Relaxed structures from a DFT study of the reaction Hf(NMe2)4 → Hf(NMe2)3* + NMe2* (dissociative adsorption) on bare wurtzite ZnO(10-10)

They can include metastable forms and reference structures, such as a clean host or a free molecule. Learned potentials proposed many of the starting structures, and made any amorphous part.

A slab (64 O and 64 Zn atoms), relaxed in r2SCAN+rVV10 with the first 64 atoms held:
128
Lattice="12.9027 0 0 0 10.3924 0 0 0 27.5" pbc="T T F"
O 1.611 1.972 6
O 4.837 1.972 6
O 8.062 1.972 6
O 11.288 1.972 6
O 1.611 7.168 6
O 4.837 7.168 6
O 8.062 7.168 6
O 11.288 7.168 6
Zn 1.607 0.163 6.344
Zn 4.833 0.163 6.344
Zn 8.059 0.163 6.344
Zn 11.284 0.163 6.344
Zn 1.607 5.359 6.344
Zn 4.833 5.359 6.344
Zn 8.059 5.359 6.344
Zn 11.284 5.359 6.344
Zn 3.224 2.578 6.815
Zn 6.45 2.578 6.815
Zn 9.675 2.578 6.815
Zn 12.901 2.578 6.815
Zn 3.224 7.774 6.815
Zn 6.45 7.774 6.815
Zn 9.675 7.774 6.815
Zn 12.901 7.774 6.815
O 3.22 4.541 6.964
O 6.446 4.541 6.964
O 9.671 4.541 6.964
O 12.897 4.541 6.964
O 3.22 9.737 6.964
O 6.446 9.737 6.964
O 9.671 9.737 6.964
O 12.897 9.737 6.964
O 0.003 1.941 8.765
O 3.228 1.941 8.765
O 6.454 1.941 8.765
O 9.68 1.941 8.765
O 0.003 7.137 8.765
O 3.228 7.137 8.765
O 6.454 7.137 8.765
O 9.68 7.137 8.765
Zn -0.001 5.179 8.878
Zn 3.225 5.179 8.878
Zn 6.45 5.179 8.878
Zn 9.676 5.179 8.878
Zn -0.001 10.376 8.878
Zn 3.225 10.376 8.878
Zn 6.45 10.376 8.878
Zn 9.676 10.376 8.878
Zn 1.616 2.556 9.675
Zn 4.841 2.556 9.675
Zn 8.067 2.556 9.675
Zn 11.293 2.556 9.675
Zn 1.616 7.752 9.675
Zn 4.841 7.752 9.675
Zn 8.067 7.752 9.675
Zn 11.293 7.752 9.675
O 1.612 4.53 9.758
O 4.838 4.53 9.758
O 8.064 4.53 9.758
O 11.289 4.53 9.758
O 1.612 9.726 9.758
O 4.838 9.726 9.758
O 8.064 9.726 9.758
O 11.289 9.726 9.758
O 1.615 1.933 11.559
O 4.84 1.933 11.559
O 8.066 1.933 11.559
O 11.291 1.932 11.559
Zn 1.613 5.154 11.641
Zn 4.839 5.154 11.641
Zn 8.064 5.154 11.641
Zn 11.291 5.154 11.641
O 1.614 7.129 11.559
O 4.84 7.129 11.559
O 8.065 7.129 11.559
O 11.292 7.129 11.559
Zn 1.614 10.351 11.641
Zn 4.839 10.351 11.641
Zn 8.065 10.351 11.641
Zn 11.29 10.351 11.641
Zn 0.002 2.58 12.44
Zn 3.227 2.582 12.44
Zn 6.453 2.582 12.44
Zn 9.679 2.583 12.44
Zn 0.002 7.779 12.44
Zn 3.227 7.778 12.44
Zn 6.452 7.778 12.44
Zn 9.679 7.777 12.44
O 0 4.538 12.551
O 3.226 4.539 12.551
O 6.452 4.539 12.552
O 9.678 4.54 12.551
O 0.001 9.737 12.551
O 3.226 9.735 12.551
O 6.452 9.736 12.551
O 9.678 9.735 12.551
O 0.003 1.946 14.353
O 3.227 1.945 14.353
O 6.453 1.945 14.352
O 9.679 1.946 14.352
O 0.001 7.141 14.352
O 3.228 7.142 14.353
O 6.453 7.142 14.353
O 9.678 7.141 14.353
Zn 0 5.178 14.499
Zn 3.226 5.178 14.499
Zn 6.452 5.178 14.5
Zn 9.678 5.177 14.5
Zn 0.002 10.374 14.5
Zn 3.226 10.374 14.499
Zn 6.452 10.374 14.499
Zn 9.679 10.374 14.498
Zn 1.615 2.766 14.972
Zn 4.84 2.765 14.971
Zn 8.066 2.764 14.971
Zn 11.292 2.764 14.972
Zn 1.614 7.96 14.971
Zn 4.84 7.961 14.972
Zn 8.066 7.961 14.971
Zn 11.291 7.961 14.971
O 1.613 4.575 15.316
O 4.839 4.573 15.317
O 8.065 4.572 15.317
O 11.29 4.573 15.317
O 1.614 9.769 15.317
O 4.84 9.77 15.317
O 8.066 9.77 15.316
O 11.291 9.77 15.316

A slab (8 C, 24 H, 1 Hf, 4 N, 64 O and 64 Zn atoms), relaxed in r2SCAN+rVV10 with the first 64 atoms held:
165
Lattice="12.9027 0 0 0 10.3924 0 0 0 27.5" pbc="T T F"
O 1.611 1.972 6
O 4.837 1.972 6
O 8.062 1.972 6
O 11.288 1.972 6
O 1.611 7.168 6
O 4.837 7.168 6
O 8.062 7.168 6
O 11.288 7.168 6
Zn 1.607 0.163 6.344
Zn 4.833 0.163 6.344
Zn 8.059 0.163 6.344
Zn 11.284 0.163 6.344
Zn 1.607 5.359 6.344
Zn 4.833 5.359 6.344
Zn 8.059 5.359 6.344
Zn 11.284 5.359 6.344
Zn 3.224 2.578 6.815
Zn 6.45 2.578 6.815
Zn 9.675 2.578 6.815
Zn 12.901 2.578 6.815
Zn 3.224 7.774 6.815
Zn 6.45 7.774 6.815
Zn 9.675 7.774 6.815
Zn 12.901 7.774 6.815
O 3.22 4.541 6.964
O 6.446 4.541 6.964
O 9.671 4.541 6.964
O 12.897 4.541 6.964
O 3.22 9.737 6.964
O 6.446 9.737 6.964
O 9.671 9.737 6.964
O 12.897 9.737 6.964
O 0.003 1.941 8.765
O 3.228 1.941 8.765
O 6.454 1.941 8.765
O 9.68 1.941 8.765
O 0.003 7.137 8.765
O 3.228 7.137 8.765
O 6.454 7.137 8.765
O 9.68 7.137 8.765
Zn -0.001 5.179 8.878
Zn 3.225 5.179 8.878
Zn 6.45 5.179 8.878
Zn 9.676 5.179 8.878
Zn -0.001 10.376 8.878
Zn 3.225 10.376 8.878
Zn 6.45 10.376 8.878
Zn 9.676 10.376 8.878
Zn 1.616 2.556 9.675
Zn 4.841 2.556 9.675
Zn 8.067 2.556 9.675
Zn 11.293 2.556 9.675
Zn 1.616 7.752 9.675
Zn 4.841 7.752 9.675
Zn 8.067 7.752 9.675
Zn 11.293 7.752 9.675
O 1.612 4.53 9.758
O 4.838 4.53 9.758
O 8.064 4.53 9.758
O 11.289 4.53 9.758
O 1.612 9.726 9.758
O 4.838 9.726 9.758
O 8.064 9.726 9.758
O 11.289 9.726 9.758
O 1.62 1.929 11.546
O 1.637 7.131 11.549
O 11.26 7.126 11.536
O 4.809 1.927 11.576
O 8.058 1.925 11.567
O 11.28 1.951 11.555
Zn 4.847 5.145 11.642
Zn 1.634 5.156 11.635
Zn 8.067 5.165 11.643
Zn 11.259 5.157 11.631
O 4.855 7.131 11.569
O 8.095 7.148 11.582
Zn 1.654 10.363 11.606
Zn 11.263 10.382 11.605
Zn 4.824 10.347 11.663
Zn 8.075 10.341 11.663
Zn 0.019 2.64 12.404
Zn 12.884 7.718 12.404
Zn 6.47 7.777 12.45
O 0.006 9.691 12.425
Zn 3.189 2.573 12.515
Zn 6.434 2.565 12.452
Zn 9.669 2.583 12.458
O 3.238 4.534 12.542
O 12.895 4.582 12.502
Zn 3.237 7.753 12.453
Zn 9.713 7.788 12.503
O 6.46 4.53 12.551
O 9.668 4.546 12.574
O 3.2 9.718 12.617
O 6.448 9.738 12.577
O 9.707 9.756 12.606
Zn 12.898 0.031 14.187
O 12.871 1.955 14.239
O 12.886 7.14 14.274
O 3.15 1.908 14.394
O 6.436 1.938 14.381
O 9.675 1.925 14.37
O 3.233 7.114 14.378
O 6.476 7.138 14.374
O 9.768 7.215 14.419
Zn 3.196 5.102 14.504
Zn 0.018 5.154 14.456
Zn 6.447 5.156 14.5
Zn 9.696 5.228 14.513
Zn 3.159 10.361 14.546
Zn 6.457 10.364 14.536
Zn 9.769 10.352 14.549
Zn 11.299 2.767 14.946
Zn 4.776 2.715 14.978
Zn 8.064 2.769 14.968
Zn 1.594 7.849 14.952
Zn 4.853 7.934 14.98
Zn 8.097 7.946 14.984
O 1.591 4.473 15.249
O 4.837 4.536 15.303
O 8.081 4.584 15.306
O 11.3 4.574 15.31
Zn 11.372 7.843 15.341
O 4.799 9.751 15.328
O 8.111 9.768 15.323
Zn 1.507 2.575 15.371
O 1.431 9.692 15.418
O 11.491 9.907 15.431
H 9.879 0.434 17.004
H 0.862 6.731 16.989
H 3.144 0.842 17.121
N 1.184 1.677 17.133
Hf 0.039 9.975 17.147
H 12.334 5.728 17.232
N 11.95 7.824 17.217
H 3.096 9.091 17.171
C 12.806 6.674 17.524
H 3.072 2.538 17.648
H 12.386 2.885 17.566
C 2.55 1.567 17.681
H 1.034 3.715 17.758
H 10.02 8.503 17.763
C 0.519 2.755 17.895
H 10.241 6.741 17.891
C 10.149 0.8 17.994
H 10.024 1.898 18.011
C 10.73 7.717 18.032
H 2.892 7.668 18.223
C 2.78 8.766 18.163
N 11.496 0.41 18.357
N 1.421 9.171 18.454
H 0.146 6.627 18.591
H 9.411 0.392 18.702
H 2.533 1.238 18.729
H 3.499 9.193 18.881
H 0.505 2.534 18.968
H 10.949 7.823 19.104
C 11.726 0.774 19.745
C 1.072 8.735 19.795
H 11.464 1.826 19.93
H 12.77 0.641 20.031
H 1.374 7.692 19.97
H 12.9 8.8 19.973
H 11.107 0.165 20.423
H 1.577 9.342 20.562

A slab (8 C, 24 H, 1 Hf, 4 N, 64 O and 64 Zn atoms), relaxed in r2SCAN+rVV10 with the first 64 atoms held:
165
Lattice="12.9027 0 0 0 10.3924 0 0 0 27.5" pbc="T T F"
O 1.611 1.972 6
O 4.837 1.972 6
O 8.062 1.972 6
O 11.288 1.972 6
O 1.611 7.168 6
O 4.837 7.168 6
O 8.062 7.168 6
O 11.288 7.168 6
Zn 1.607 0.163 6.344
Zn 4.833 0.163 6.344
Zn 8.059 0.163 6.344
Zn 11.284 0.163 6.344
Zn 1.607 5.359 6.344
Zn 4.833 5.359 6.344
Zn 8.059 5.359 6.344
Zn 11.284 5.359 6.344
Zn 3.224 2.578 6.815
Zn 6.45 2.578 6.815
Zn 9.675 2.578 6.815
Zn 12.901 2.578 6.815
Zn 3.224 7.774 6.815
Zn 6.45 7.774 6.815
Zn 9.675 7.774 6.815
Zn 12.901 7.774 6.815
O 3.22 4.541 6.964
O 6.446 4.541 6.964
O 9.671 4.541 6.964
O 12.897 4.541 6.964
O 3.22 9.737 6.964
O 6.446 9.737 6.964
O 9.671 9.737 6.964
O 12.897 9.737 6.964
O 0.003 1.941 8.765
O 3.228 1.941 8.765
O 6.454 1.941 8.765
O 9.68 1.941 8.765
O 0.003 7.137 8.765
O 3.228 7.137 8.765
O 6.454 7.137 8.765
O 9.68 7.137 8.765
Zn -0.001 5.179 8.878
Zn 3.225 5.179 8.878
Zn 6.45 5.179 8.878
Zn 9.676 5.179 8.878
Zn -0.001 10.376 8.878
Zn 3.225 10.376 8.878
Zn 6.45 10.376 8.878
Zn 9.676 10.376 8.878
Zn 1.616 2.556 9.675
Zn 4.841 2.556 9.675
Zn 8.067 2.556 9.675
Zn 11.293 2.556 9.675
Zn 1.616 7.752 9.675
Zn 4.841 7.752 9.675
Zn 8.067 7.752 9.675
Zn 11.293 7.752 9.675
O 1.612 4.53 9.758
O 4.838 4.53 9.758
O 8.064 4.53 9.758
O 11.289 4.53 9.758
O 1.612 9.726 9.758
O 4.838 9.726 9.758
O 8.064 9.726 9.758
O 11.289 9.726 9.758
O 11.29 1.936 11.548
O 11.293 7.121 11.538
O 1.595 1.936 11.562
O 4.839 1.934 11.568
O 8.092 1.935 11.572
Zn 4.839 5.15 11.642
Zn 1.615 5.164 11.638
Zn 8.062 5.155 11.639
Zn 11.285 5.15 11.634
O 1.597 7.143 11.571
O 4.835 7.129 11.56
O 8.069 7.134 11.56
Zn 1.607 10.357 11.638
Zn 4.837 10.351 11.646
Zn 8.071 10.357 11.636
Zn 11.303 10.369 11.615
Zn 3.211 2.574 12.441
Zn 6.468 2.571 12.438
Zn 3.219 7.782 12.432
Zn 6.454 7.776 12.431
Zn 9.703 7.765 12.441
Zn 9.716 2.577 12.5
Zn 12.873 2.605 12.469
O 3.226 4.535 12.549
O 9.672 4.534 12.535
O 0.001 4.563 12.54
Zn 12.868 7.752 12.477
O 9.704 9.734 12.54
O 6.451 4.531 12.552
O 3.218 9.742 12.567
O 6.457 9.736 12.553
O 12.891 9.721 12.554
O 12.878 1.949 14.325
O 6.431 7.128 14.347
O 9.716 7.127 14.306
Zn 0.021 0.008 14.416
O 3.203 1.942 14.365
O 6.476 1.934 14.364
O 9.717 1.936 14.392
O 3.227 7.145 14.352
O 12.835 7.157 14.381
Zn 9.681 10.376 14.411
Zn 9.716 5.14 14.468
Zn 3.229 5.171 14.492
Zn 6.447 5.16 14.498
Zn 12.855 5.153 14.488
Zn 3.209 10.37 14.516
Zn 6.484 10.358 14.501
Zn 4.841 2.737 14.95
Zn 1.583 7.91 14.936
Zn 8.086 7.873 14.93
Zn 1.573 2.784 14.951
Zn 8.1 2.774 14.957
Zn 4.835 7.978 14.957
O 4.836 4.547 15.315
O 11.282 4.505 15.313
O 1.6 4.603 15.299
O 8.075 4.585 15.313
Zn 11.25 7.75 15.33
O 1.579 9.729 15.321
O 8.115 9.696 15.267
O 4.847 9.786 15.328
Zn 11.307 2.602 15.43
O 11.313 9.829 15.448
H 0.794 1.257 16.838
H 8.562 1.319 16.948
H 9.51 6.092 17.085
N 11.676 1.809 17.246
H 0.553 3.003 17.205
H 8.823 7.741 17.229
N 10.937 7.68 17.291
C 0.227 1.976 17.444
H 11.902 5.8 17.495
Hf 11.136 9.975 17.499
H 7.359 0.217 17.606
C 9.628 7.073 17.566
H 0.068 7.199 17.634
H 1.236 9.353 17.556
C 8.257 0.794 17.86
C 11.975 6.823 17.882
H 9.946 2.703 18.098
H 11.397 3.7 18.182
C 11.024 2.672 18.251
N 9.33 10.335 18.325
H 0.503 1.788 18.488
H 7.993 1.548 18.616
H 9.479 6.927 18.645
C 1.054 9.426 18.634
N 12.578 9.77 18.917
H 11.897 6.798 18.979
H 1.743 10.194 19.018
H 1.341 8.473 19.104
H 11.218 2.311 19.271
H 8.041 9.048 19.397
C 8.956 9.639 19.542
H 9.741 8.945 19.858
C 12.378 9.983 20.335
H 8.775 10.34 20.37
H 11.363 10.325 20.548
H 0.164 0.358 20.721
H 12.558 9.067 20.918

A slab (8 C, 24 H, 1 Hf, 4 N, 64 O and 64 Zn atoms), relaxed in r2SCAN+rVV10 with the first 64 atoms held:
165
Lattice="12.9027 0 0 0 10.3924 0 0 0 27.5" pbc="T T F"
O 1.611 1.972 6
O 4.837 1.972 6
O 8.062 1.972 6
O 11.288 1.972 6
O 1.611 7.168 6
O 4.837 7.168 6
O 8.062 7.168 6
O 11.288 7.168 6
Zn 1.607 0.163 6.344
Zn 4.833 0.163 6.344
Zn 8.059 0.163 6.344
Zn 11.284 0.163 6.344
Zn 1.607 5.359 6.344
Zn 4.833 5.359 6.344
Zn 8.059 5.359 6.344
Zn 11.284 5.359 6.344
Zn 3.224 2.578 6.815
Zn 6.45 2.578 6.815
Zn 9.675 2.578 6.815
Zn 12.901 2.578 6.815
Zn 3.224 7.774 6.815
Zn 6.45 7.774 6.815
Zn 9.675 7.774 6.815
Zn 12.901 7.774 6.815
O 3.22 4.541 6.964
O 6.446 4.541 6.964
O 9.671 4.541 6.964
O 12.897 4.541 6.964
O 3.22 9.737 6.964
O 6.446 9.737 6.964
O 9.671 9.737 6.964
O 12.897 9.737 6.964
O 0.003 1.941 8.765
O 3.228 1.941 8.765
O 6.454 1.941 8.765
O 9.68 1.941 8.765
O 0.003 7.137 8.765
O 3.228 7.137 8.765
O 6.454 7.137 8.765
O 9.68 7.137 8.765
Zn -0.001 5.179 8.878
Zn 3.225 5.179 8.878
Zn 6.45 5.179 8.878
Zn 9.676 5.179 8.878
Zn -0.001 10.376 8.878
Zn 3.225 10.376 8.878
Zn 6.45 10.376 8.878
Zn 9.676 10.376 8.878
Zn 1.616 2.556 9.675
Zn 4.841 2.556 9.675
Zn 8.067 2.556 9.675
Zn 11.293 2.556 9.675
Zn 1.616 7.752 9.675
Zn 4.841 7.752 9.675
Zn 8.067 7.752 9.675
Zn 11.293 7.752 9.675
O 1.612 4.53 9.758
O 4.838 4.53 9.758
O 8.064 4.53 9.758
O 11.289 4.53 9.758
O 1.612 9.726 9.758
O 4.838 9.726 9.758
O 8.064 9.726 9.758
O 11.289 9.726 9.758
O 1.637 7.124 11.542
O 11.266 7.119 11.533
O 1.593 1.947 11.562
O 4.809 1.932 11.574
O 8.082 1.935 11.567
O 11.306 1.953 11.564
Zn 1.632 5.149 11.634
Zn 4.847 5.149 11.644
Zn 11.275 5.148 11.633
Zn 8.069 5.166 11.643
O 4.851 7.137 11.572
O 8.104 7.15 11.587
Zn 1.641 10.385 11.593
Zn 11.253 10.388 11.595
Zn 4.811 10.352 11.66
Zn 8.071 10.353 11.652
Zn 6.449 2.558 12.438
Zn 12.888 7.69 12.41
Zn 3.226 7.755 12.449
Zn 6.476 7.79 12.433
O 0 9.671 12.404
Zn 0 2.638 12.51
Zn 3.182 2.588 12.495
Zn 9.707 2.612 12.476
O 6.459 4.524 12.544
O 0.003 4.581 12.517
Zn 9.729 7.759 12.525
O 3.238 4.55 12.556
O 9.673 4.574 12.571
O 3.178 9.723 12.611
O 6.44 9.749 12.563
O 9.699 9.731 12.574
Zn 12.885 0.056 14.122
O 9.677 1.952 14.337
O 12.9 7.122 14.282
O 3.178 1.921 14.367
O 6.447 1.94 14.374
O 0.005 1.962 14.351
O 3.199 7.147 14.383
O 6.486 7.135 14.352
Zn 9.692 0.003 14.465
Zn 0.004 5.106 14.478
Zn 3.176 5.132 14.513
Zn 6.457 5.157 14.487
Zn 9.76 5.185 14.53
O 9.832 7.206 14.466
Zn 3.145 10.379 14.519
Zn 6.438 10.363 14.526
Zn 4.798 2.746 14.945
Zn 8.08 2.792 14.94
Zn 4.859 7.922 14.936
Zn 1.57 7.925 14.96
Zn 8.128 7.906 14.958
Zn 11.279 2.578 15.35
O 1.598 4.49 15.313
O 11.322 4.483 15.318
O 4.834 4.564 15.294
O 8.094 4.607 15.301
Zn 11.439 7.915 15.341
O 4.776 9.734 15.298
O 8.087 9.731 15.291
Zn 1.585 2.594 15.409
O 11.425 9.963 15.364
O 1.353 9.761 15.473
H 3.048 0.025 16.901
H 9.729 0.131 16.867
Hf 12.757 0.035 17.012
H 1.335 7.294 16.972
H 3.723 1.642 17.115
H 9.056 1.739 17.104
H 0.061 6.081 17.137
N 1.584 1.577 17.17
N 11.193 1.668 17.194
N 12.264 8.107 17.171
C 2.905 0.969 17.421
C 9.867 1.059 17.415
C 0.368 7.083 17.463
H 11.843 3.647 17.667
H 0.727 3.379 17.921
H 10.366 8.646 17.949
H 10.714 6.911 18.015
C 11.247 2.846 18.098
C 11.158 7.911 18.122
C 1.491 2.656 18.178
H 2.438 3.208 18.22
H 10.24 3.26 18.214
H 3.048 0.789 18.492
H 9.694 0.853 18.478
H 0.601 7.035 18.534
H 1.672 9.301 18.604
H 11.633 2.599 19.09
N 12.773 10.321 19.056
H 1.281 2.249 19.175
H 11.493 8.022 19.16
C 1.056 9.599 19.466
H 11.024 0.709 19.912
H 0.811 8.675 20.011
H 1.704 10.204 20.119
C 11.954 0.226 20.202
H 11.694 9.706 20.764
H 12.472 0.894 20.909

A slab (8 C, 24 H, 1 Hf, 4 N, 64 O and 64 Zn atoms), relaxed in r2SCAN+rVV10 with the first 64 atoms held:
165
Lattice="12.9027 0 0 0 10.3924 0 0 0 27.5" pbc="T T F"
O 1.611 1.972 6
O 4.837 1.972 6
O 8.062 1.972 6
O 11.288 1.972 6
O 1.611 7.168 6
O 4.837 7.168 6
O 8.062 7.168 6
O 11.288 7.168 6
Zn 1.607 0.163 6.344
Zn 4.833 0.163 6.344
Zn 8.059 0.163 6.344
Zn 11.284 0.163 6.344
Zn 1.607 5.359 6.344
Zn 4.833 5.359 6.344
Zn 8.059 5.359 6.344
Zn 11.284 5.359 6.344
Zn 3.224 2.578 6.815
Zn 6.45 2.578 6.815
Zn 9.676 2.578 6.815
Zn 12.901 2.578 6.815
Zn 3.224 7.774 6.815
Zn 6.45 7.774 6.815
Zn 9.676 7.774 6.815
Zn 12.901 7.774 6.815
O 3.22 4.541 6.964
O 6.446 4.541 6.964
O 9.672 4.541 6.964
O 12.897 4.541 6.964
O 3.22 9.737 6.964
O 6.446 9.737 6.964
O 9.672 9.737 6.964
O 12.897 9.737 6.964
O 0.003 1.941 8.765
O 3.228 1.941 8.765
O 6.454 1.941 8.765
O 9.68 1.941 8.765
O 0.003 7.137 8.765
O 3.228 7.137 8.765
O 6.454 7.137 8.765
O 9.68 7.137 8.765
Zn -0.001 5.179 8.878
Zn 3.225 5.179 8.878
Zn 6.45 5.179 8.878
Zn 9.676 5.179 8.878
Zn -0.001 10.376 8.878
Zn 3.225 10.376 8.878
Zn 6.45 10.376 8.878
Zn 9.676 10.376 8.878
Zn 1.616 2.556 9.675
Zn 4.841 2.556 9.675
Zn 8.067 2.556 9.675
Zn 11.293 2.556 9.675
Zn 1.616 7.752 9.675
Zn 4.841 7.752 9.675
Zn 8.067 7.752 9.675
Zn 11.293 7.752 9.675
O 1.612 4.53 9.758
O 4.838 4.53 9.758
O 8.064 4.53 9.758
O 11.289 4.53 9.758
O 1.612 9.726 9.758
O 4.838 9.726 9.758
O 8.064 9.726 9.758
O 11.289 9.726 9.758
O 11.29 1.936 11.548
O 11.293 7.121 11.538
O 1.596 1.936 11.562
O 4.84 1.934 11.568
O 8.093 1.935 11.573
Zn 4.84 5.15 11.642
Zn 1.616 5.164 11.638
Zn 8.063 5.155 11.639
Zn 11.284 5.15 11.634
O 1.598 7.142 11.571
O 4.835 7.129 11.561
O 8.07 7.133 11.56
Zn 1.607 10.358 11.637
Zn 4.835 10.351 11.646
Zn 8.071 10.356 11.637
Zn 11.302 10.369 11.615
Zn 3.212 2.574 12.44
Zn 6.469 2.571 12.439
Zn 3.219 7.782 12.432
Zn 6.455 7.776 12.431
Zn 9.703 7.765 12.443
Zn 9.717 2.576 12.503
Zn 12.874 2.606 12.466
O 3.226 4.536 12.55
O 9.672 4.533 12.536
O 0.002 4.564 12.54
Zn 12.868 7.751 12.476
O 9.703 9.734 12.542
O 6.452 4.531 12.552
O 3.217 9.742 12.568
O 6.456 9.736 12.552
O 12.89 9.72 12.551
O 12.88 1.951 14.321
O 6.432 7.127 14.347
O 9.718 7.127 14.31
Zn 0.02 0.01 14.411
O 3.205 1.942 14.366
O 6.476 1.934 14.365
O 9.721 1.936 14.396
O 3.226 7.147 14.353
O 12.838 7.157 14.38
Zn 9.679 10.376 14.415
Zn 9.717 5.138 14.47
Zn 3.23 5.173 14.493
Zn 6.449 5.158 14.497
Zn 12.857 5.154 14.487
Zn 3.205 10.37 14.518
Zn 6.48 10.358 14.501
Zn 1.574 2.786 14.949
Zn 1.583 7.913 14.938
Zn 8.087 7.872 14.931
Zn 4.841 2.738 14.951
Zn 8.102 2.772 14.96
Zn 4.837 7.977 14.955
O 4.836 4.548 15.315
O 11.285 4.506 15.314
O 1.602 4.604 15.301
O 8.076 4.583 15.313
Zn 11.254 7.747 15.332
O 1.573 9.733 15.325
O 8.11 9.695 15.265
O 4.844 9.785 15.326
Zn 11.314 2.602 15.431
O 11.315 9.829 15.444
H 0.819 1.255 16.828
H 8.613 1.319 16.95
H 9.524 6.098 17.097
N 11.705 1.812 17.245
H 0.582 3.005 17.187
H 8.845 7.75 17.239
N 10.958 7.681 17.295
C 0.257 1.979 17.433
H 11.923 5.799 17.483
Hf 11.175 9.976 17.496
H 7.407 0.22 17.607
C 9.648 7.08 17.575
H 0.089 7.197 17.641
H 1.294 9.342 17.561
C 8.305 0.795 17.863
C 11.995 6.818 17.881
H 9.981 2.709 18.108
H 11.434 3.704 18.179
C 11.06 2.677 18.254
N 9.375 10.335 18.333
H 0.539 1.797 18.477
H 8.039 1.552 18.616
C 1.105 9.422 18.636
H 9.502 6.937 18.655
N 12.627 9.769 18.906
H 11.912 6.781 18.976
H 1.791 10.192 19.021
H 1.386 8.472 19.116
H 11.261 2.317 19.273
H 8.084 9.056 19.411
C 9 9.646 19.552
H 9.784 8.952 19.87
C 12.418 9.988 20.323
H 8.82 10.35 20.378
H 11.404 10.336 20.528
H 0.207 0.359 20.71
H 12.589 9.072 20.91

A slab (8 C, 24 H, 1 Hf, 4 N, 64 O and 64 Zn atoms), relaxed in r2SCAN+rVV10 with the first 64 atoms held:
165
Lattice="12.9027 0 0 0 10.3924 0 0 0 27.5" pbc="T T F"
O 1.611 1.972 6
O 4.837 1.972 6
O 8.062 1.972 6
O 11.288 1.972 6
O 1.611 7.168 6
O 4.837 7.168 6
O 8.062 7.168 6
O 11.288 7.168 6
Zn 1.607 0.163 6.344
Zn 4.833 0.163 6.344
Zn 8.059 0.163 6.344
Zn 11.284 0.163 6.344
Zn 1.607 5.359 6.344
Zn 4.833 5.359 6.344
Zn 8.059 5.359 6.344
Zn 11.284 5.359 6.344
Zn 3.224 2.578 6.815
Zn 6.45 2.578 6.815
Zn 9.675 2.578 6.815
Zn 12.901 2.578 6.815
Zn 3.224 7.774 6.815
Zn 6.45 7.774 6.815
Zn 9.675 7.774 6.815
Zn 12.901 7.774 6.815
O 3.22 4.541 6.964
O 6.446 4.541 6.964
O 9.671 4.541 6.964
O 12.897 4.541 6.964
O 3.22 9.737 6.964
O 6.446 9.737 6.964
O 9.671 9.737 6.964
O 12.897 9.737 6.964
O 0.003 1.941 8.765
O 3.228 1.941 8.765
O 6.454 1.941 8.765
O 9.68 1.941 8.765
O 0.003 7.137 8.765
O 3.228 7.137 8.765
O 6.454 7.137 8.765
O 9.68 7.137 8.765
Zn -0.001 5.179 8.878
Zn 3.225 5.179 8.878
Zn 6.45 5.179 8.878
Zn 9.676 5.179 8.878
Zn -0.001 10.376 8.878
Zn 3.225 10.376 8.878
Zn 6.45 10.376 8.878
Zn 9.676 10.376 8.878
Zn 1.616 2.556 9.675
Zn 4.841 2.556 9.675
Zn 8.067 2.556 9.675
Zn 11.293 2.556 9.675
Zn 1.616 7.752 9.675
Zn 4.841 7.752 9.675
Zn 8.067 7.752 9.675
Zn 11.293 7.752 9.675
O 1.612 4.53 9.758
O 4.838 4.53 9.758
O 8.064 4.53 9.758
O 11.289 4.53 9.758
O 1.612 9.726 9.758
O 4.838 9.726 9.758
O 8.064 9.726 9.758
O 11.289 9.726 9.758
O 1.607 1.943 11.549
O 11.278 1.926 11.549
O 4.848 1.912 11.565
O 8.093 1.942 11.574
Zn 1.646 5.181 11.623
Zn 4.854 5.177 11.627
Zn 8.064 5.165 11.645
Zn 11.253 5.196 11.612
O 1.629 7.144 11.555
O 8.08 7.145 11.585
O 4.822 7.153 11.569
O 11.317 7.162 11.577
Zn 1.642 10.372 11.594
Zn 8.052 10.356 11.643
Zn 11.255 10.351 11.608
Zn 4.811 10.325 11.673
Zn 3.229 2.531 12.449
Zn 6.465 2.581 12.439
Zn 12.877 2.648 12.38
O 0.009 9.693 12.437
Zn 9.71 2.594 12.504
O 3.245 4.495 12.506
O 12.896 4.593 12.475
Zn 0.042 7.718 12.539
Zn 3.204 7.811 12.5
Zn 6.441 7.764 12.47
Zn 9.712 7.763 12.497
O 6.451 4.545 12.56
O 9.677 4.558 12.563
O 6.443 9.728 12.559
O 9.675 9.733 12.558
O 3.17 9.782 12.642
Zn 0.034 0.085 14.15
O 0.051 2.023 14.247
O 3.238 7.161 14.333
O 3.165 1.918 14.393
O 6.48 1.924 14.354
O 9.727 1.948 14.395
Zn 12.771 5.149 14.383
Zn 3.346 5.193 14.379
O 0.06 7.156 14.429
O 6.439 7.152 14.396
O 9.758 7.156 14.413
Zn 6.453 5.175 14.518
Zn 9.713 5.152 14.521
Zn 6.422 10.341 14.506
Zn 9.664 10.38 14.453
Zn 3.057 10.317 14.615
Zn 1.61 2.912 14.895
Zn 4.832 2.678 14.951
Zn 8.097 2.764 14.956
Zn 8.092 7.917 14.964
Zn 4.813 7.934 15.124
O 1.612 4.747 15.172
O 11.385 9.854 15.234
Zn 11.363 2.57 15.348
O 4.846 4.495 15.307
O 11.293 4.476 15.331
O 8.074 4.575 15.326
Zn 11.356 7.799 15.321
O 8.073 9.747 15.309
O 4.761 9.806 15.294
Zn 1.644 7.032 15.547
O 1.332 10.008 15.633
Hf 12.704 9.986 16.896
H 4.431 7.257 16.965
N 11.857 1.635 17.087
H 3.479 8.788 17.132
H 9.59 9.093 17.075
H 9.884 0.897 17.323
H 0.846 2.572 17.321
N 2.311 7.057 17.329
N 11.488 8.146 17.313
C 3.534 7.759 17.49
H 3.176 5.113 17.569
H 9.515 7.401 17.603
C 10.08 8.342 17.699
C 12.757 2.564 17.793
H 12.372 3.59 17.756
H 11.64 6.095 17.847
C 10.61 1.511 17.863
H 1.441 5.221 17.875
H 2.388 0.307 18.027
H 10.155 2.496 18.033
C 2.383 5.761 17.983
H 0.236 7.056 18.035
C 12.054 7.07 18.139
H 3.877 7.781 18.536
H 9.992 8.653 18.75
H 12.901 2.266 18.838
N 0.539 10.041 18.804
H 10.788 1.062 18.852
C 1.912 0.084 18.988
H 2.587 5.887 19.058
H 11.818 7.231 19.198
H 2.514 9.698 19.476
H 1.973 0.99 19.61
H 11.785 9.439 19.944
C 12.824 9.749 20.075
H 0.447 8.939 20.604
H 12.831 0.234 20.742
